Relaxed point defects in Bi2TeSe2 (R-3m)

Each is one defect in a periodic cell, named by the atoms that it adds and removes. Nearby atoms may have rearranged, and its site needn't be the most stable one. Unless it was free, the lattice is the bulk crystal's, which may come from another functional.

Bi in place of one Se atom (Bi21Se19Te10, charge -1), relaxed in HSE06:
50
Lattice="-10.5889 3.6681 0 -4.2356 -4.8908 -9.9578 -6.3533 -6.1135 9.9578" pbc="T T T"
Bi -8.473 -2.489 -7.858
Bi -12.683 -2.445 -7.854
Se -14.821 -3.665 -6.404
Se -10.62 -3.67 -6.39
Se -6.411 -3.694 -6.4
Se -12.644 0.013 -6.389
Bi -14.833 -1.232 -4.088
Se -16.965 -4.918 -3.555
Se -12.705 -4.937 -3.562
Se -8.515 -4.903 -3.567
Se -10.563 -1.225 -3.574
Se -6.389 -1.216 -3.557
Bi -6.335 -6.087 -2.203
Bi -4.261 -2.467 -2.188
Bi -12.725 -2.423 -2.206
Bi -19.074 -6.114 -2.059
Bi -14.834 -6.099 -2.08
Bi -10.593 -6.11 -2.059
Bi -8.483 -2.454 -2.066
Bi -10.617 1.227 -2.073
Te -16.96 -7.322 0.011
Te -12.719 -7.333 0.045
Te -6.323 -3.681 0.013
Te -14.796 -3.645 -0.003
Te -12.701 -0.013 -0.021
Te -8.468 0.003 0.006
Te -0.023 -0.006 0.012
Te -8.508 -7.372 0.076
Te -10.524 -3.698 0.065
Te -4.245 0.056 0.054
Bi -10.524 -8.525 2.087
Bi -12.703 -4.892 2.109
Bi -8.47 -4.871 2.077
Bi -16.864 -4.85 2.096
Bi -6.346 -1.256 2.089
Bi -14.809 -1.231 2.1
Bi -10.595 -1.25 2.074
Bi -2.136 -1.232 2.071
Se -14.787 -6.062 3.578
Se -10.569 -6.107 3.578
Se -6.273 -6.1 3.575
Se -12.68 -2.425 3.568
Se -8.466 -2.435 3.568
Se -4.239 -2.447 3.568
Se -8.474 -7.316 6.406
Se -14.827 -3.663 6.426
Se -10.598 -3.667 6.428
Se -6.38 -3.672 6.433
Bi -12.727 -4.877 7.888
Bi -8.488 -4.883 7.903

One interstitial Te atom (Bi20Se20Te11), relaxed in r2SCAN+rVV10:
51
Lattice="-10.5889 3.6681 0 -4.2356 -4.8908 -9.9578 -6.3533 -6.1135 9.9578" pbc="T T T"
Bi -8.642 -2.389 -7.982
Bi -12.739 -2.429 -7.87
Se -6.594 -3.571 -6.599
Se -12.678 0.144 -6.539
Se -14.84 -3.614 -6.367
Se -10.634 -3.626 -6.36
Te -5.333 -4.751 -4.052
Se -13.369 -1.002 -3.851
Se -17.031 -4.904 -3.605
Se -12.696 -4.918 -3.605
Se -6.357 -1.151 -3.581
Se -8.5 -4.922 -3.498
Se -10.373 -1.312 -3.497
Bi -19.162 -6.141 -2.163
Bi -14.886 -6.118 -2.158
Bi -4.211 -2.468 -2.185
Bi -10.656 -6.175 -2.091
Bi -10.6 1.2 -2.095
Bi -8.324 -2.478 -2.001
Bi -6.489 -6.294 -1.875
Bi -12.445 -2.64 -1.923
Te -17.049 -7.235 -0.097
Te -4.283 -0.059 -0.082
Te -12.788 -7.276 -0.014
Te -14.738 -3.653 -0.019
Te -12.684 -0.04 0.035
Te -8.476 0.021 0.025
Te -0.066 0.005 -0.025
Te -8.596 -7.37 0.098
Te -6.282 -3.727 0.119
Te -10.415 -3.749 0.18
Bi -10.663 -8.504 2.03
Bi -16.863 -4.843 2.049
Bi -2.158 -1.251 2.045
Bi -10.566 -1.233 2.139
Bi -12.667 -4.914 2.2
Bi -8.397 -4.924 2.248
Bi -14.773 -1.238 2.186
Bi -6.36 -1.243 2.164
Se -14.86 -6.157 3.605
Se -4.221 -2.433 3.641
Se -6.239 -6.16 3.684
Se -10.594 -6.144 3.672
Se -12.647 -2.452 3.672
Se -8.445 -2.421 3.671
Se -14.88 -3.685 6.326
Se -10.638 -3.665 6.31
Se -6.429 -3.645 6.307
Se -8.481 -7.249 6.356
Bi -8.532 -4.861 7.838
Bi -12.74 -4.849 7.829

One interstitial Te atom (Bi20Se20Te11, charge +2), loosely relaxed in r2SCAN+rVV10:
51
Lattice="-10.5889 3.6681 0 -4.2356 -4.8908 -9.9578 -6.3533 -6.1135 9.9578" pbc="T T T"
Bi -8.446 -2.463 -7.696
Bi -12.685 -2.491 -7.641
Se -14.837 -3.677 -6.209
Se -6.323 -3.664 -6.228
Se -10.579 -3.618 -6.168
Se -12.705 -0.015 -6.21
Se -12.729 -4.899 -3.552
Se -14.878 -1.185 -3.551
Se -16.83 -4.911 -3.54
Se -8.48 -4.842 -3.532
Se -6.411 -1.282 -3.515
Se -10.634 -1.242 -3.546
Bi -18.957 -6.17 -2.129
Bi -10.577 -6.064 -2.077
Bi -12.779 -2.425 -2.105
Bi -6.387 -6.119 -2.043
Bi -8.556 -2.45 -2.015
Bi -4.369 -2.499 -1.958
Bi -10.563 1.191 -2.021
Bi -14.795 -6.048 -1.936
Te -8.486 -7.422 0.004
Te -21.088 -7.313 0.006
Te -16.924 -7.37 0.097
Te -12.662 -7.381 0.093
Te -10.713 -3.666 0.063
Te -6.406 -3.683 0.098
Te -14.852 -3.65 0.133
Te -12.746 -0.012 0.116
Te -8.547 -0.025 0.147
Te -4.44 -0.11 0.279
Bi -8.594 -4.955 1.884
Bi -16.98 -5.039 2.132
Bi -2.047 -1.186 2.15
Bi -10.575 -8.601 2.245
Bi -10.717 -1.204 2.245
Bi -14.806 -1.126 2.187
Bi -12.787 -4.864 2.299
Bi -6.318 -1.166 2.256
Se -6.405 -6.143 3.55
Se -8.578 -2.561 3.591
Se -4.102 -2.309 3.648
Se -14.873 -6.138 3.739
Se -10.593 -6.133 3.658
Se -12.773 -2.446 3.771
Bi -8.03 -4.678 5.429
Se -5.728 -3.345 6.121
Se -14.838 -3.767 6.396
Se -8.563 -7.332 6.647
Se -10.557 -3.754 6.748
Bi -12.823 -5.031 8.02
Te -8.511 -4.955 8.388

One interstitial Te atom (Bi20Se20Te11, charge +4), loosely relaxed in r2SCAN+rVV10:
51
Lattice="-10.5889 3.6681 0 -4.2356 -4.8908 -9.9578 -6.3533 -6.1135 9.9578" pbc="T T T"
Te -14.723 -1.304 -9.783
Bi -12.573 -2.531 -7.625
Bi -8.354 -2.473 -7.631
Se -14.757 -3.697 -6.18
Se -10.503 -3.718 -6.153
Se -6.258 -3.67 -6.178
Se -12.618 -0.057 -6.216
Se -8.492 -4.946 -3.589
Se -12.706 -4.844 -3.56
Se -6.322 -1.303 -3.611
Se -14.864 -1.214 -3.628
Se -10.572 -1.232 -3.603
Se -16.876 -4.973 -3.546
Bi -6.39 -6.142 -2.109
Bi -8.491 -2.477 -2.112
Bi -4.292 -2.499 -2.083
Bi -12.763 -2.37 -2.146
Bi -18.851 -6.324 -2.044
Bi -10.614 -5.981 -2.026
Bi -10.42 1.121 -2.042
Bi -14.744 -5.98 -1.943
Te -8.462 -7.454 -0.034
Te -10.666 -3.606 -0.017
Te -6.268 -3.647 -0.017
Te -8.384 -0.056 0.04
Te -16.851 -7.428 0.067
Te -14.812 -3.64 0.101
Te -12.683 0.019 0.126
Te -12.638 -7.322 0.195
Te -4.192 -0.049 0.164
Bi -8.499 -4.957 1.642
Bi -16.929 -5.053 2.091
Bi -10.482 -8.683 2.236
Bi -10.65 -1.154 2.218
Bi -14.743 -1.11 2.163
Bi -12.787 -4.75 2.262
Bi -6.253 -1.246 2.287
Bi -2.04 -1.25 2.303
Se -6.402 -6.15 3.418
Se -10.496 -6.081 3.479
Se -8.425 -2.477 3.538
Se -14.803 -6.09 3.718
Se -4.218 -2.453 3.794
Se -12.674 -2.375 3.772
Bi -8.357 -4.916 5.081
Se -14.73 -3.809 6.363
Se -8.401 -7.232 6.701
Se -6.417 -3.787 6.792
Se -10.346 -3.724 6.786
Bi -12.701 -5.077 7.939
Te -8.385 -4.891 8.548

One interstitial Te atom (Bi20Se20Te11, charge +1, atomic moments summing to 0.7 μB), relaxed in r2SCAN+rVV10:
51
Lattice="-10.5889 3.6681 0 -4.2356 -4.8908 -9.9578 -6.3533 -6.1135 9.9578" pbc="T T T"
Bi -8.663 -2.363 -7.958
Bi -12.752 -2.446 -7.862
Se -6.556 -3.61 -6.572
Se -12.667 0.137 -6.528
Se -14.85 -3.641 -6.354
Se -10.631 -3.624 -6.359
Te -5.373 -4.692 -4.087
Se -13.426 -0.977 -3.864
Se -17.028 -4.925 -3.594
Se -12.694 -4.932 -3.614
Se -6.357 -1.128 -3.576
Se -8.525 -4.922 -3.504
Se -10.405 -1.311 -3.502
Bi -19.171 -6.165 -2.179
Bi -14.875 -6.13 -2.153
Bi -4.207 -2.398 -2.157
Bi -10.664 -6.184 -2.096
Bi -10.598 1.197 -2.092
Bi -8.336 -2.467 -2.005
Bi -6.535 -6.311 -1.889
Bi -12.457 -2.66 -1.935
Te -4.27 -0.038 -0.069
Te -12.774 -7.287 0.008
Te -17.034 -7.245 -0.044
Te -14.753 -3.642 -0.025
Te -12.682 -0.052 0.022
Te -8.474 0.021 0.024
Te -8.562 -7.384 0.075
Te -10.43 -3.742 0.145
Te -6.277 -3.726 0.095
Bi -10.649 -8.509 2.045
Bi -2.142 -1.306 2.026
Bi -16.853 -4.828 2.073
Bi -10.569 -1.248 2.145
Bi -12.669 -4.911 2.194
Bi -8.387 -4.915 2.245
Bi -14.766 -1.231 2.183
Bi -6.352 -1.246 2.153
Se -14.855 -6.144 3.62
Se -4.208 -2.427 3.638
Se -10.586 -6.133 3.663
Se -6.245 -6.136 3.696
Se -12.648 -2.455 3.675
Se -8.434 -2.431 3.671
Se -14.876 -3.696 6.314
Se -10.631 -3.661 6.306
Se -6.408 -3.659 6.293
Se -8.473 -7.243 6.358
Bi -8.527 -4.856 7.832
Bi -12.734 -4.841 7.833
Te -6.406 -6.103 9.936

One interstitial Te atom (Bi20Se20Te11, charge +3, atomic moments summing to 0.7 μB), loosely relaxed in r2SCAN+rVV10:
51
Lattice="-10.5889 3.6681 0 -4.2356 -4.8908 -9.9578 -6.3533 -6.1135 9.9578" pbc="T T T"
Te -14.701 -1.247 -9.866
Bi -8.383 -2.463 -7.69
Bi -12.615 -2.529 -7.636
Se -14.771 -3.711 -6.205
Se -10.504 -3.673 -6.173
Se -6.267 -3.658 -6.212
Se -12.638 -0.055 -6.211
Se -12.699 -4.891 -3.555
Se -8.454 -4.899 -3.569
Se -6.35 -1.3 -3.565
Se -14.852 -1.229 -3.601
Se -10.588 -1.242 -3.572
Se -16.83 -4.949 -3.543
Bi -18.935 -6.217 -2.128
Bi -10.565 -6.08 -2.093
Bi -6.371 -6.137 -2.078
Bi -8.513 -2.476 -2.063
Bi -12.746 -2.424 -2.125
Bi -4.312 -2.531 -2.045
Bi -10.481 1.147 -2.02
Bi -14.763 -6.016 -1.922
Te -8.449 -7.454 -0.018
Te -10.668 -3.652 0.017
Te -6.308 -3.667 0.031
Te -16.872 -7.401 0.076
Te -12.611 -7.364 0.133
Te -14.806 -3.653 0.137
Te -8.43 -0.054 0.102
Te -12.705 -0.007 0.128
Te -4.311 -0.122 0.222
Bi -8.525 -4.959 1.75
Bi -16.939 -5.068 2.105
Bi -10.677 -1.216 2.206
Bi -2.001 -1.219 2.229
Bi -14.766 -1.125 2.189
Bi -10.496 -8.637 2.254
Bi -12.755 -4.816 2.287
Bi -6.253 -1.217 2.287
Se -6.402 -6.157 3.482
Se -10.479 -6.085 3.594
Se -8.494 -2.554 3.552
Se -14.808 -6.128 3.722
Se -4.102 -2.365 3.716
Se -12.71 -2.429 3.772
Bi -8.181 -4.809 5.265
Se -5.91 -3.484 6.238
Se -14.783 -3.795 6.374
Se -8.46 -7.307 6.685
Se -10.423 -3.742 6.796
Bi -12.764 -5.055 7.97
Te -8.456 -4.942 8.522

One interstitial Te atom (Bi20Se20Te11, charge +4), relaxed in HSE06:
51
Lattice="-10.5889 3.6681 0 -4.2356 -4.8908 -9.9578 -6.3533 -6.1135 9.9578" pbc="T T T"
Te -14.744 -1.289 -9.798
Bi -12.571 -2.537 -7.663
Bi -8.35 -2.475 -7.664
Se -12.618 -0.08 -6.273
Se -14.756 -3.705 -6.237
Se -10.511 -3.712 -6.21
Se -6.266 -3.675 -6.22
Se -14.861 -1.214 -3.574
Se -16.878 -4.975 -3.492
Se -8.487 -4.938 -3.546
Se -12.708 -4.826 -3.504
Se -6.324 -1.308 -3.546
Se -10.571 -1.227 -3.548
Bi -6.394 -6.138 -2.081
Bi -8.496 -2.476 -2.077
Bi -4.287 -2.496 -2.062
Bi -12.763 -2.365 -2.11
Bi -18.855 -6.327 -2.021
Bi -10.611 -5.974 -2.013
Bi -10.427 1.124 -2.018
Bi -14.747 -5.98 -1.925
Te -8.465 -7.449 -0.025
Te -10.655 -3.622 -0.018
Te -6.258 -3.647 -0.011
Te -8.385 -0.048 0.025
Te -16.857 -7.415 0.064
Te -14.812 -3.65 0.099
Te -12.689 0.012 0.133
Te -12.635 -7.347 0.17
Te -4.185 -0.042 0.154
Bi -8.485 -4.96 1.636
Bi -16.926 -5.044 2.083
Bi -14.756 -1.114 2.148
Bi -10.485 -8.689 2.222
Bi -12.777 -4.753 2.239
Bi -10.642 -1.163 2.197
Bi -2.032 -1.251 2.264
Bi -6.259 -1.247 2.264
Se -10.48 -6.078 3.431
Se -6.415 -6.143 3.39
Se -8.407 -2.48 3.501
Se -14.792 -6.089 3.666
Se -12.676 -2.382 3.709
Se -4.213 -2.44 3.726
Bi -8.368 -4.914 5.085
Se -14.728 -3.812 6.424
Se -8.407 -7.199 6.744
Se -6.455 -3.804 6.845
Se -10.316 -3.735 6.83
Bi -12.695 -5.075 7.967
Te -8.398 -4.889 8.567

One interstitial Te atom (Bi20Se20Te11, charge +3, atomic moments summing to 0.7 μB), relaxed in HSE06:
51
Lattice="-10.5889 3.6681 0 -4.2356 -4.8908 -9.9578 -6.3533 -6.1135 9.9578" pbc="T T T"
Te -14.724 -1.224 -9.882
Bi -12.617 -2.53 -7.677
Bi -8.382 -2.459 -7.717
Se -14.77 -3.717 -6.263
Se -6.269 -3.666 -6.263
Se -12.64 -0.07 -6.268
Se -10.515 -3.666 -6.233
Se -16.833 -4.942 -3.498
Se -12.698 -4.877 -3.501
Se -8.451 -4.898 -3.519
Se -6.35 -1.31 -3.498
Se -14.847 -1.23 -3.547
Se -10.587 -1.242 -3.518
Bi -18.934 -6.212 -2.11
Bi -10.563 -6.072 -2.077
Bi -12.745 -2.419 -2.091
Bi -6.369 -6.135 -2.046
Bi -8.519 -2.477 -2.028
Bi -4.305 -2.533 -2.019
Bi -10.49 1.156 -1.998
Bi -14.768 -6.017 -1.909
Te -8.447 -7.451 -0.01
Te -10.661 -3.661 0.018
Te -6.3 -3.665 0.041
Te -16.875 -7.387 0.076
Te -12.611 -7.391 0.11
Te -14.804 -3.662 0.136
Te -8.425 -0.051 0.092
Te -12.706 -0.018 0.135
Te -4.307 -0.116 0.21
Bi -8.519 -4.963 1.744
Bi -16.936 -5.059 2.092
Bi -10.494 -8.636 2.238
Bi -10.671 -1.224 2.183
Bi -2.008 -1.233 2.201
Bi -14.772 -1.129 2.163
Bi -12.744 -4.819 2.262
Bi -6.253 -1.214 2.259
Se -10.468 -6.086 3.544
Se -6.412 -6.141 3.453
Se -8.482 -2.571 3.516
Se -14.799 -6.125 3.672
Se -12.708 -2.439 3.708
Se -4.119 -2.372 3.669
Bi -8.179 -4.8 5.261
Se -5.926 -3.488 6.278
Se -14.784 -3.796 6.432
Se -8.465 -7.279 6.739
Se -10.397 -3.755 6.847
Bi -12.767 -5.055 7.993
Te -8.464 -4.937 8.548

One interstitial Te atom (Bi20Se20Te11, charge +2), relaxed in HSE06:
51
Lattice="-10.5889 3.6681 0 -4.2356 -4.8908 -9.9578 -6.3533 -6.1135 9.9578" pbc="T T T"
Bi -12.687 -2.493 -7.683
Bi -8.442 -2.453 -7.729
Se -14.834 -3.687 -6.267
Se -6.323 -3.67 -6.286
Se -12.708 -0.029 -6.272
Se -10.586 -3.604 -6.229
Se -16.833 -4.901 -3.493
Se -12.726 -4.886 -3.494
Se -8.478 -4.843 -3.482
Se -14.874 -1.188 -3.496
Se -10.632 -1.242 -3.491
Se -6.408 -1.285 -3.445
Bi -18.955 -6.16 -2.108
Bi -10.572 -6.054 -2.056
Bi -12.778 -2.42 -2.072
Bi -6.387 -6.117 -2.009
Bi -8.563 -2.452 -1.983
Bi -10.565 1.199 -1.995
Bi -14.796 -6.044 -1.922
Bi -4.361 -2.505 -1.935
Te -8.483 -7.42 0.007
Te -21.114 -7.29 -0.019
Te -16.926 -7.353 0.095
Te -12.659 -7.406 0.065
Te -14.852 -3.655 0.129
Te -10.707 -3.675 0.063
Te -6.4 -3.678 0.105
Te -12.748 -0.027 0.124
Te -8.539 -0.027 0.142
Te -4.435 -0.11 0.27
Bi -8.592 -4.955 1.871
Bi -16.978 -5.024 2.12
Bi -2.055 -1.206 2.131
Bi -10.574 -8.598 2.22
Bi -10.707 -1.22 2.225
Bi -6.316 -1.165 2.239
Bi -14.814 -1.135 2.165
Bi -12.779 -4.87 2.267
Se -6.423 -6.116 3.521
Se -10.591 -6.135 3.603
Se -8.586 -2.597 3.564
Se -4.116 -2.326 3.61
Se -14.866 -6.131 3.686
Se -12.775 -2.463 3.703
Bi -8.024 -4.668 5.429
Se -5.733 -3.341 6.153
Se -14.835 -3.765 6.454
Se -8.565 -7.304 6.705
Se -10.536 -3.768 6.806
Bi -12.826 -5.027 8.046
Te -8.516 -4.951 8.413

One interstitial Te atom (Bi20Se20Te11, charge +1, atomic moments summing to 0.7 μB), relaxed in HSE06:
51
Lattice="-10.5889 3.6681 0 -4.2356 -4.8908 -9.9578 -6.3533 -6.1135 9.9578" pbc="T T T"
Bi -12.743 -2.447 -7.883
Bi -8.637 -2.363 -7.946
Se -6.499 -3.628 -6.579
Se -12.666 0.131 -6.561
Se -14.842 -3.635 -6.398
Se -10.628 -3.631 -6.423
Te -5.405 -4.667 -4.079
Se -13.484 -0.961 -3.85
Se -12.691 -4.945 -3.557
Se -17.027 -4.926 -3.537
Se -8.538 -4.917 -3.457
Se -10.426 -1.3 -3.459
Se -6.357 -1.128 -3.519
Bi -19.164 -6.168 -2.143
Bi -10.665 -6.187 -2.072
Bi -14.878 -6.135 -2.111
Bi -4.214 -2.368 -2.12
Bi -10.597 1.197 -2.061
Bi -8.362 -2.46 -1.995
Bi -6.551 -6.302 -1.891
Bi -12.474 -2.65 -1.937
Te -4.263 -0.053 -0.072
Te -17.011 -7.255 -0.024
Te -12.769 -7.295 0.009
Te -14.767 -3.631 -0.042
Te -12.684 -0.046 0.021
Te -8.473 0.021 0.023
Te -8.555 -7.381 0.071
Te -10.434 -3.739 0.135
Te -6.28 -3.724 0.091
Bi -10.631 -8.511 2.032
Bi -2.129 -1.321 2.008
Bi -16.866 -4.833 2.053
Bi -6.348 -1.262 2.124
Bi -14.77 -1.241 2.149
Bi -10.569 -1.246 2.119
Bi -12.665 -4.909 2.151
Bi -8.375 -4.904 2.204
Se -14.854 -6.137 3.566
Se -10.584 -6.122 3.595
Se -6.245 -6.136 3.642
Se -12.644 -2.463 3.616
Se -8.429 -2.437 3.618
Se -4.206 -2.441 3.577
Se -6.4 -3.669 6.35
Se -8.482 -7.245 6.418
Se -14.874 -3.69 6.369
Se -10.628 -3.661 6.363
Bi -8.526 -4.857 7.863
Bi -12.736 -4.84 7.861
Te -6.398 -6.105 9.941

One interstitial Te atom (Bi20Se20Te11), relaxed in HSE06:
51
Lattice="-10.5889 3.6681 0 -4.2356 -4.8908 -9.9578 -6.3533 -6.1135 9.9578" pbc="T T T"
Bi -8.616 -2.397 -7.983
Bi -12.735 -2.435 -7.894
Se -6.576 -3.589 -6.616
Se -12.68 0.131 -6.57
Se -14.839 -3.603 -6.412
Se -10.637 -3.634 -6.424
Te -5.326 -4.728 -4.039
Se -13.385 -0.993 -3.84
Se -17.037 -4.901 -3.553
Se -12.694 -4.926 -3.543
Se -8.504 -4.914 -3.457
Se -10.38 -1.303 -3.452
Se -6.357 -1.154 -3.523
Bi -4.22 -2.446 -2.155
Bi -10.651 -6.177 -2.069
Bi -19.155 -6.139 -2.128
Bi -14.896 -6.119 -2.122
Bi -10.599 1.204 -2.063
Bi -8.341 -2.476 -1.987
Bi -6.504 -6.272 -1.883
Bi -12.444 -2.633 -1.917
Te -17.045 -7.238 -0.09
Te -4.286 -0.074 -0.086
Te -12.786 -7.278 -0.014
Te -14.746 -3.641 -0.034
Te -12.684 -0.034 0.035
Te -8.477 0.021 0.023
Te -0.064 0.003 -0.023
Te -8.597 -7.371 0.1
Te -6.28 -3.729 0.118
Te -10.409 -3.749 0.179
Bi -10.653 -8.505 2.016
Bi -16.872 -4.852 2.031
Bi -2.154 -1.256 2.025
Bi -6.359 -1.257 2.14
Bi -10.569 -1.233 2.115
Bi -12.664 -4.912 2.162
Bi -8.39 -4.924 2.213
Bi -14.77 -1.245 2.154
Se -14.857 -6.157 3.547
Se -6.23 -6.168 3.634
Se -10.597 -6.136 3.615
Se -12.642 -2.462 3.619
Se -8.442 -2.429 3.619
Se -4.221 -2.442 3.586
Se -8.491 -7.251 6.412
Se -14.882 -3.679 6.381
Se -10.64 -3.662 6.362
Se -6.433 -3.647 6.359
Bi -8.536 -4.86 7.865
Bi -12.741 -4.843 7.858

One interstitial Te atom (Bi20Se20Te11, charge -1, atomic moments summing to 0.7 μB), relaxed in HSE06:
51
Lattice="-10.5889 3.6681 0 -4.2356 -4.8908 -9.9578 -6.3533 -6.1135 9.9578" pbc="T T T"
Bi -12.644 -2.498 -8.004
Te -7.076 -2.932 -7.751
Se -14.785 -3.847 -6.499
Se -10.959 -3.962 -6.438
Se -12.355 -0.119 -6.368
Se -5.734 -4.126 -5.855
Bi -9.067 -1.9 -5.863
Se -17.161 -4.917 -3.659
Se -12.75 -4.931 -3.692
Se -8.41 -4.83 -3.71
Se -6.401 -1.237 -3.667
Se -14.815 -1.482 -3.608
Se -10.556 -1.163 -3.414
Bi -10.645 -6.203 -2.266
Bi -14.824 -6.146 -2.251
Bi -6.407 -6.205 -2.234
Bi -4.237 -2.363 -2.186
Bi -12.744 -2.564 -2.107
Bi -8.424 -2.518 -2.088
Bi -19.02 -6.154 -1.984
Bi -10.609 1.382 -1.994
Te -12.769 -7.225 -0.369
Te -4.287 -0.115 -0.254
Te -10.545 -3.758 -0.123
Te -6.324 -3.772 -0.076
Te -14.799 -3.709 -0.121
Te -8.437 0.008 -0.095
Te -10.756 -10.917 0.02
Te -16.887 -7.382 -0.043
Te -8.613 -7.35 0.012
Te -12.76 0.001 -0.043
Bi -10.521 -1.311 1.914
Bi -6.299 -1.323 1.921
Bi -12.621 -4.93 1.962
Bi -8.446 -4.91 2.005
Bi -16.925 -4.841 1.952
Bi -14.797 -1.276 2.01
Bi -2.021 -1.36 2.181
Bi -10.375 -8.643 2.405
Se -12.619 -2.508 3.393
Se -8.446 -2.461 3.434
Se -6.381 -6.093 3.471
Se -4.266 -2.517 3.514
Se -10.545 -6.088 3.581
Se -14.775 -5.342 3.659
Se -10.635 -3.69 6.236
Se -8.458 -7.366 6.301
Se -6.363 -3.735 6.297
Se -14.913 -3.597 6.456
Bi -8.498 -4.851 7.706
Bi -12.675 -4.908 7.798

One interstitial Te atom (Bi20Se20Te11, charge -2), relaxed in HSE06:
51
Lattice="-10.5889 3.6681 0 -4.2356 -4.8908 -9.9578 -6.3533 -6.1135 9.9578" pbc="T T T"
Bi -12.84 -2.485 -8.003
Te -7.68 -3.445 -7.695
Se -14.902 -3.771 -6.525
Se -12.751 -0.039 -6.411
Se -11.268 -3.884 -6.257
Se -5.779 -3.82 -6.019
Bi -9.36 -1.783 -5.983
Se -6.316 -1.261 -3.759
Se -8.38 -4.86 -3.65
Se -14.794 -1.516 -3.654
Se -12.761 -5.01 -3.562
Se -17.009 -4.93 -3.579
Se -10.621 -1.147 -3.397
Bi -4.208 -2.433 -2.322
Bi -6.375 -6.144 -2.184
Bi -10.606 -6.257 -2.05
Bi -14.839 -6.169 -2.111
Bi -12.824 -2.648 -2.064
Bi -8.404 -2.509 -2.144
Bi -19.021 -6.133 -2.004
Bi -10.619 1.383 -2.034
Te -4.296 -0.124 -0.464
Te -12.682 -7.328 -0.17
Te -16.937 -7.51 -0.093
Te -10.437 -3.657 -0.144
Te -6.241 -3.621 -0.087
Te -12.723 0.024 -0.074
Te -8.383 0.047 -0.123
Te -10.764 -10.891 -0.034
Te -8.392 -7.354 0.027
Te -14.835 -3.748 -0.024
Bi -10.484 -1.254 1.897
Bi -8.278 -4.944 1.995
Bi -12.503 -4.848 1.956
Bi -2.162 -1.411 2.025
Bi -6.269 -1.136 2.025
Bi -14.841 -1.327 2.058
Bi -10.477 -8.513 2.16
Bi -16.676 -5.497 2.247
Se -12.551 -2.412 3.392
Se -8.354 -2.396 3.394
Se -6.304 -6.128 3.489
Se -10.436 -6.033 3.522
Se -4.251 -2.516 3.53
Se -14.333 -5.35 3.849
Se -8.4 -7.323 6.24
Se -10.607 -3.624 6.225
Se -6.296 -3.65 6.313
Se -14.948 -3.528 6.41
Bi -12.685 -4.935 7.662
Bi -8.479 -4.836 7.672

One interstitial Se atom (Bi20Se21Te10), loosely relaxed in r2SCAN+rVV10:
51
Lattice="-10.5889 3.6681 0 -4.2356 -4.8908 -9.9578 -6.3533 -6.1135 9.9578" pbc="T T T"
Bi -12.715 -2.434 -7.87
Bi -8.566 -2.419 -7.936
Se -6.504 -3.602 -6.513
Se -12.646 0.12 -6.521
Se -10.609 -3.64 -6.362
Se -14.824 -3.603 -6.343
Se -5.391 -4.705 -3.871
Se -13.591 -1.033 -3.881
Se -17.004 -4.906 -3.624
Se -12.684 -4.914 -3.602
Se -6.36 -1.163 -3.601
Se -8.522 -4.93 -3.528
Se -10.467 -1.279 -3.54
Bi -14.868 -6.114 -2.154
Bi -4.214 -2.481 -2.19
Bi -10.645 -6.164 -2.086
Bi -19.126 -6.143 -2.15
Bi -10.604 1.215 -2.105
Bi -8.37 -2.47 -2.049
Bi -6.508 -6.276 -1.932
Bi -12.488 -2.604 -1.936
Te -16.997 -7.269 -0.074
Te -4.266 -0.075 -0.08
Te -12.767 -7.285 0.001
Te -14.758 -3.648 -0.033
Te -12.685 -0.023 0.025
Te -8.473 0.013 0.008
Te -8.569 -7.376 0.09
Te -10.443 -3.728 0.149
Te -6.313 -3.713 0.081
Bi -16.856 -4.859 2.046
Bi -10.649 -8.522 2.051
Bi -10.571 -1.214 2.143
Bi -6.358 -1.245 2.144
Bi -2.136 -1.242 2.083
Bi -12.67 -4.91 2.18
Bi -8.406 -4.919 2.223
Bi -14.782 -1.231 2.16
Se -14.838 -6.161 3.609
Se -4.223 -2.436 3.633
Se -10.594 -6.136 3.661
Se -6.254 -6.15 3.66
Se -12.661 -2.44 3.653
Se -8.447 -2.423 3.657
Se -14.863 -3.684 6.327
Se -10.622 -3.666 6.312
Se -6.398 -3.654 6.323
Se -8.475 -7.242 6.355
Bi -12.725 -4.865 7.827
Bi -8.516 -4.857 7.841
Te -6.397 -6.107 9.941

One interstitial Se atom (Bi20Se21Te10, charge +2), loosely relaxed in r2SCAN+rVV10:
51
Lattice="-10.5889 3.6681 0 -4.2356 -4.8908 -9.9578 -6.3533 -6.1135 9.9578" pbc="T T T"
Bi -12.74 -2.542 -7.888
Bi -8.653 -2.282 -7.859
Se -6.472 -3.645 -6.482
Se -12.688 -0.017 -6.458
Se -14.809 -3.718 -6.325
Se -10.602 -3.632 -6.338
Se -4.253 -4.02 -5.227
Se -17.021 -4.911 -3.632
Se -12.674 -4.946 -3.615
Se -8.501 -4.939 -3.623
Se -10.54 -1.296 -3.601
Se -6.312 -1.253 -3.559
Se -14.774 -1.399 -3.026
Bi -14.901 -6.101 -2.187
Bi -19.148 -6.158 -2.148
Bi -10.62 -6.177 -2.137
Bi -8.393 -2.462 -2.105
Bi -10.6 1.201 -2.108
Bi -6.598 -6.229 -2.01
Bi -12.388 -2.622 -1.97
Bi -4.222 -2.329 -1.897
Te -16.983 -7.315 -0.001
Te -12.774 -7.297 -0.012
Te -14.837 -3.667 0.035
Te -8.46 -0.053 -0.003
Te -10.613 3.638 -0.02
Te -8.488 -7.394 0.052
Te -10.471 -3.774 0.079
Te -6.354 -3.711 0.083
Te -12.656 -0.064 0.054
Te -4.235 0.035 0.061
Bi -10.709 -8.433 1.891
Bi -16.794 -4.765 2.109
Bi -2.116 -1.327 2.086
Bi -6.339 -1.238 2.147
Bi -12.656 -4.846 2.165
Bi -10.539 -1.274 2.199
Bi -14.76 -1.202 2.165
Bi -8.388 -4.921 2.267
Se -10.605 -6.146 3.626
Se -4.21 -2.44 3.647
Se -6.262 -6.12 3.717
Se -14.821 -6.049 3.669
Se -8.416 -2.467 3.699
Se -12.666 -2.441 3.687
Se -14.85 -3.709 6.347
Se -10.621 -3.681 6.338
Se -6.383 -3.717 6.309
Se -8.498 -7.359 6.4
Bi -8.505 -4.896 7.83
Bi -12.73 -4.889 7.859
